Relaxed crystal structures

LaCu4AsP2 (P4/nmm), relaxed in r2SCAN:
{"group": "P4/nmm", "origin": 2, "cell": {"a": 5.879, "c": 7.377}, "sites": [["La", "2c", 0.25, 0.25, 0.0267], ["Cu", "8j", 0.0263, 0.0263, 0.6822], ["As", "2c", 0.25, 0.25, 0.4643], ["P", "4f", 0.75, 0.25, 0.1549]]}

CsAgTe3 (C2/c), relaxed in r2SCAN:
{"group": "C2/c", "cell": {"a": 7.299, "b": 13.122, "c": 8.52, "beta": 104.59}, "sites": [["Cs", "4e", 0, 0.1737, 0.25], ["Ag", "4e", 0, 0.4618, 0.25], ["Te", "4e", 0, 0.8025, 0.25], ["Te", "8f", 0.2272, 0.4293, 0.0513]]}

CsErMgTe3 (Cmcm), relaxed in r2SCAN:
{"group": "Cmcm", "cell": {"a": 4.503, "b": 17.101, "c": 11.807}, "sites": [["Cs", "4c", 0, 0.2548, 0.25], ["Er", "4a", 0, 0, 0], ["Mg", "4c", 0, 0.5373, 0.25], ["Te", "4c", 0, 0.94, 0.25], ["Te", "8f", 0, 0.3809, 0.5497]]}

Li2Mg3Si2 (P2/m), relaxed in r2SCAN:
{"group": "P2/m", "cell": {"a": 7.788, "b": 4.478, "c": 7.777, "beta": 109.63}, "sites": [["Li", "1a", 0, 0, 0], ["Li", "1e", 0.5, 0.5, 0], ["Li", "2m", 0.3783, 0, 0.1377], ["Mg", "2n", 0.8796, 0.5, 0.1429], ["Mg", "2m", 0.1311, 0, 0.3853], ["Mg", "2n", 0.6237, 0.5, 0.3846], ["Si", "2m", 0.7445, 0, 0.242], ["Si", "2n", 0.2456, 0.5, 0.2385]]}

CsCdInTe3 (Cmcm), relaxed in r2SCAN:
{"group": "Cmcm", "cell": {"a": 4.416, "b": 16.891, "c": 12.094}, "sites": [["Cs", "4c", 0, 0.2528, 0.25], ["In", "4a", 0, 0, 0], ["Cd", "4c", 0, 0.5425, 0.25], ["Te", "4c", 0, 0.9387, 0.25], ["Te", "8f", 0, 0.382, 0.542]]}
